Relaxed structures from a DFT study of these cases:
- tetrakis(dimethylamido)hafnium adsorbed on a full inhibitor layer of 3-hexyne (bound by hexyne → C6H9* + ½ H2; 2.8 per nm²) on bare TiN(100)
- the reaction Hf(NMe2)4 → C8H23HfN4* + H* (by C-H scission, on the surface's metal atoms; Hf(NMe2)4 = tetrakis(dimethylamido)hafnium) at a full inhibitor layer of 3-hexyne (bound by hexyne → C6H9* + ½ H2; 2.8 per nm²) on bare TiN(100)
- tetrakis(dimethylamido)hafnium adsorbed on a full inhibitor layer of 3-hexyne (bound by hexyne → C6H9* + ½ H2; 2.8 per nm²), less one molecule per cell, on bare TiN(100)

They can include metastable forms and reference structures, such as a clean host or a free molecule. Learned potentials proposed many of the starting structures, and made any amorphous part.

A slab (C32H60HfN84Ti80), relaxed in r2SCAN+rVV10 with the first 80 atoms held:
257
Lattice="13.3585 0 0 0 13.3585 0 0 0 27.5" pbc="T T F"
N 0 0 6
N 6.679 0 6
Ti 4.676 0.668 6
Ti 11.355 0.668 6
N 2.672 1.336 6
N 9.351 1.336 6
Ti 0.668 2.004 6
Ti 7.347 2.004 6
N 5.343 2.672 6
N 12.023 2.672 6
Ti 3.34 3.34 6
Ti 10.019 3.34 6
N 1.336 4.008 6
N 8.015 4.008 6
Ti 6.011 4.676 6
Ti 12.691 4.676 6
N 4.008 5.343 6
N 10.687 5.343 6
Ti 2.004 6.011 6
Ti 8.683 6.011 6
N 0 6.679 6
N 6.679 6.679 6
Ti 4.676 7.347 6
Ti 11.355 7.347 6
N 2.672 8.015 6
N 9.351 8.015 6
Ti 0.668 8.683 6
Ti 7.347 8.683 6
N 5.343 9.351 6
N 12.023 9.351 6
Ti 3.34 10.019 6
Ti 10.019 10.019 6
N 1.336 10.687 6
N 8.015 10.687 6
Ti 6.011 11.355 6
Ti 12.691 11.355 6
N 4.008 12.023 6
N 10.687 12.023 6
Ti 2.004 12.691 6
Ti 8.683 12.691 6
Ti 0 0 8.112
Ti 6.679 0 8.112
N 4.676 0.668 8.112
N 11.355 0.668 8.112
Ti 2.672 1.336 8.112
Ti 9.351 1.336 8.112
N 0.668 2.004 8.112
N 7.347 2.004 8.112
Ti 5.343 2.672 8.112
Ti 12.023 2.672 8.112
N 3.34 3.34 8.112
N 10.019 3.34 8.112
Ti 1.336 4.008 8.112
Ti 8.015 4.008 8.112
N 6.011 4.676 8.112
N 12.691 4.676 8.112
Ti 4.008 5.343 8.112
Ti 10.687 5.343 8.112
N 2.004 6.011 8.112
N 8.683 6.011 8.112
Ti 0 6.679 8.112
Ti 6.679 6.679 8.112
N 4.676 7.347 8.112
N 11.355 7.347 8.112
Ti 2.672 8.015 8.112
Ti 9.351 8.015 8.112
N 0.668 8.683 8.112
N 7.347 8.683 8.112
Ti 5.343 9.351 8.112
Ti 12.023 9.351 8.112
N 3.34 10.019 8.112
N 10.019 10.019 8.112
Ti 1.336 10.687 8.112
Ti 8.015 10.687 8.112
N 6.011 11.355 8.112
N 12.691 11.355 8.112
Ti 4.008 12.023 8.112
Ti 10.687 12.023 8.112
N 2.004 12.691 8.112
N 8.683 12.691 8.112
N 6.68 0 10.246
N 13.35 0.003 10.239
Ti 4.701 0.655 10.22
Ti 11.336 0.693 10.241
N 2.674 1.339 10.236
Ti 0.646 2.011 10.221
Ti 7.368 1.988 10.23
N 5.351 2.673 10.238
N 12.024 2.671 10.248
Ti 10.044 3.34 10.248
Ti 3.348 3.355 10.22
N 1.334 4.01 10.237
N 8.019 4.007 10.248
Ti 5.992 4.7 10.22
Ti 12.666 4.67 10.215
N 4.004 5.347 10.242
Ti 2.027 6.008 10.231
N 0.006 6.679 10.234
Ti 4.692 7.339 10.238
Ti 11.351 7.334 10.233
N 2.675 8.017 10.245
Ti 0.661 8.694 10.218
Ti 7.318 8.679 10.239
N 5.342 9.353 10.248
N 12.013 9.351 10.237
Ti 3.368 10.01 10.228
Ti 9.998 10.021 10.241
N 1.343 10.687 10.237
Ti 6.036 11.357 10.238
Ti 12.687 11.356 10.22
N 4.014 12.021 10.241
N 10.678 12.028 10.244
Ti 2.002 12.689 10.215
Ti 8.66 12.693 10.237
N 9.352 1.336 10.258
N 10.683 5.344 10.26
Ti 8.688 6.013 10.252
N 6.686 6.676 10.26
N 9.343 8.014 10.25
N 8.015 10.679 10.259
Ti 2.671 1.335 12.218
Ti 5.344 2.67 12.224
Ti 1.337 4.01 12.223
Ti 8.026 4.02 12.241
Ti 0.002 6.697 12.229
Ti 2.674 8.017 12.237
Ti 9.351 8.005 12.25
Ti 12.027 9.362 12.236
Ti 1.336 10.69 12.228
Ti 4.007 12.025 12.232
Ti 10.684 12.026 12.24
Ti 0.006 13.356 12.227
N 0.689 1.997 12.346
N 7.342 2.032 12.315
N 6.016 4.647 12.301
N 12.722 4.695 12.277
N 4.664 7.365 12.335
N 7.35 8.654 12.319
N 6.003 11.38 12.323
N 8.686 12.667 12.322
Ti 6.674 0.014 12.398
N 4.661 0.672 12.353
N 11.365 0.663 12.363
Ti 9.333 1.333 12.361
Ti 12.036 2.666 12.383
N 3.334 3.324 12.368
N 10.006 3.336 12.372
Ti 3.987 5.33 12.386
Ti 10.723 5.321 12.379
N 1.992 6.018 12.367
N 8.69 6.007 12.38
Ti 6.638 6.656 12.37
N 11.359 7.359 12.362
N 0.67 8.69 12.382
Ti 5.334 9.359 12.398
N 3.325 10.027 12.368
N 10.027 10.017 12.366
Ti 7.993 10.671 12.366
N 12.69 11.362 12.374
N 2.003 12.692 12.391
C 12.334 2.849 14.642
C 3.999 5.37 14.639
H 13.168 6.217 14.626
C 5.402 9.54 14.641
C 6.714 0.238 14.651
H 12.474 9.616 14.685
H 9.964 12.305 14.697
C 7.902 0.644 14.85
C 9.221 0.966 14.833
C 11.744 3.949 14.839
H 7.242 4.199 14.801
C 11.245 5.222 14.821
C 5.159 5.836 14.845
C 6.464 6.217 14.838
H 8.718 8.265 14.789
C 6.594 9.933 14.835
C 7.908 10.277 14.822
H 11.231 0.18 14.853
H 4.403 1.709 14.897
H 8.484 5.469 14.881
H 9.947 9.543 14.903
H 9.511 1.997 15.04
H 1.917 5.271 15.018
H 11.81 7.322 14.964
H 13.063 0.887 15.097
H 6.679 7.256 15.092
H 8.132 11.32 15.051
H 4.879 12.599 15.088
C 7.496 5.178 15.232
H 10.249 5.35 15.238
C 12.221 6.334 15.177
H 3.807 8.277 15.224
C 8.948 9.249 15.226
C 10.235 13.253 15.184
H 0.84 2.179 15.32
H 0.02 10.976 15.35
H 2.81 3.828 15.43
H 3.473 9.985 15.368
C 13.144 1.915 15.474
C 2.852 4.924 15.477
C 4.253 9.229 15.539
C 12.505 10.327 15.542
H 11.61 10.948 15.499
C 5.546 13.338 15.55
C 4.762 1.264 15.831
H 0.649 8.219 16.045
H 12.507 6.31 16.236
H 5.394 2.003 16.328
H 7.552 5.022 16.316
H 8.979 9.09 16.31
H 10.283 13.029 16.255
H 3.894 1.064 16.465
H 5.88 12.897 16.496
H 1.365 9.626 16.844
N 12.604 9.625 16.789
C 2.914 5.384 16.931
H 10.322 6.916 16.904
C 0.516 8.924 16.879
C 12.805 1.953 16.959
H 2.933 6.475 16.986
C 4.615 9.164 17.02
H 11.756 1.699 17.117
H 5.339 8.365 17.195
H 5.064 10.105 17.347
H 12.968 2.956 17.36
H 3.819 5.011 17.415
H 0.06 1.249 17.526
H 2.047 5.028 17.494
H 8.656 6.99 17.498
H 8.544 12.303 17.508
H 3.735 8.968 17.639
C 9.714 6.975 17.806
H 0.589 8.357 17.812
H 8.4 10.574 17.837
C 8.804 11.511 18.226
H 10.517 0.161 18.36
H 9.871 6.052 18.384
Hf 11.35 9.702 18.42
N 10.238 11.421 18.427
N 10.059 8.152 18.564
C 10.752 12.652 18.995
H 0.427 11.126 19.068
H 11.839 12.615 19.105
H 8.278 11.743 19.166
H 8.153 8.412 19.463
C 9.215 8.319 19.735
N 12.592 9.682 20.03
C 0.375 10.575 20.014
H 10.322 12.856 19.988
H 1.322 10.022 20.116
H 9.483 9.233 20.286
H 9.311 7.478 20.437
H 0.335 11.314 20.828
H 11.692 8.21 21.221
C 12.544 8.893 21.239
H 0.096 8.287 21.361
H 12.453 9.524 22.136
